Relaxed structures: Fm-3m Au(100) on Im-3m Ta(100)

5 cells of Au(100) on 4 of Ta(100), with [031] along [001]; the film is strained by +1.3% and +1.3% in the plane and −2.4% along its normal. The learned potential PET-MAD placed the film on the substrate, for up to three pairs of terminations. DFT then relaxed up to 6 Å on each side of the interface, with the rest of the substrate held and the rest of the film rigid, and the same atoms of each slab alone.

The interface (Au30Ta28), relaxed in r2SCAN+rVV10:
58
Lattice="6.588 0 0 0 6.588 0 0 0 35.84" pbc="T T F"
Ta 3.288 3.293 6.984
Ta 6.582 3.293 6.984
Ta 3.288 6.587 6.984
Ta 6.582 6.587 6.984
Ta 1.643 1.644 8.424
Ta 4.937 1.644 8.424
Ta 1.643 4.938 8.424
Ta 4.937 4.938 8.424
Ta 3.292 3.292 10.091
Ta 6.586 3.292 10.091
Ta 3.292 6.586 10.091
Ta 6.586 6.586 10.091
Ta 1.647 1.647 11.769
Ta 4.941 1.647 11.769
Ta 1.647 4.941 11.769
Ta 4.941 4.941 11.769
Ta 0.001 0.001 13.432
Ta 3.295 0.001 13.425
Ta 0.001 3.295 13.431
Ta 3.295 3.295 13.432
Ta 1.655 1.648 15.067
Ta 4.941 1.642 15.066
Ta 1.648 4.949 15.067
Ta 4.936 4.943 15.066
Ta 0 0.001 16.636
Ta 0 3.296 16.649
Ta 3.296 3.296 16.636
Ta 3.296 0.001 16.704
Au 1.607 1.674 18.213
Au 4.966 1.691 18.22
Au 1.621 4.9 18.217
Au 4.986 4.917 18.224
Au 3.275 0.001 19.629
Au 0.026 3.293 19.871
Au 0.983 0.842 20.817
Au 2.447 4.294 20.838
Au 4.25 2.199 20.866
Au 5.48 5.625 20.884
Au 3.274 6.546 22.702
Au 5.864 1.246 22.908
Au 1.96 2.504 22.859
Au 4.598 3.959 22.916
Au 0.732 5.197 22.865
Au 1.306 0.598 24.856
Au 3.941 1.915 24.856
Au 6.576 3.233 24.856
Au 2.623 4.55 24.856
Au 5.258 5.868 24.856
Au 5.914 1.251 26.877
Au 1.961 2.569 26.877
Au 4.596 3.886 26.877
Au 0.644 5.204 26.877
Au 3.279 6.522 26.877
Au 1.303 0.593 28.859
Au 3.938 1.911 28.859
Au 6.573 3.229 28.859
Au 2.621 4.546 28.859
Au 5.256 5.864 28.859

The strained slab of Fm-3m Au(100) alone (Au30), relaxed in r2SCAN+rVV10:
30
Lattice="6.588 0 0 0 6.588 0 0 0 23.04" pbc="T T F"
Au 5.926 1.26 6.551
Au 1.972 2.579 6.552
Au 4.607 3.895 6.551
Au 0.655 5.213 6.551
Au 3.292 6.53 6.552
Au 1.313 0.602 8.518
Au 3.948 1.919 8.518
Au 6.583 3.237 8.518
Au 2.63 4.555 8.519
Au 5.266 5.872 8.519
Au 5.924 1.262 10.525
Au 1.971 2.579 10.525
Au 4.606 3.896 10.525
Au 0.653 5.214 10.525
Au 3.288 6.532 10.525
Au 1.312 0.602 12.525
Au 3.947 1.92 12.525
Au 6.582 3.237 12.525
Au 2.629 4.555 12.525
Au 5.264 5.873 12.525
Au 5.92 1.256 14.546
Au 1.967 2.573 14.546
Au 4.602 3.891 14.546
Au 0.649 5.209 14.546
Au 3.285 6.526 14.546
Au 1.309 0.598 16.527
Au 3.944 1.916 16.527
Au 6.579 3.233 16.527
Au 2.627 4.551 16.527
Au 5.262 5.869 16.527
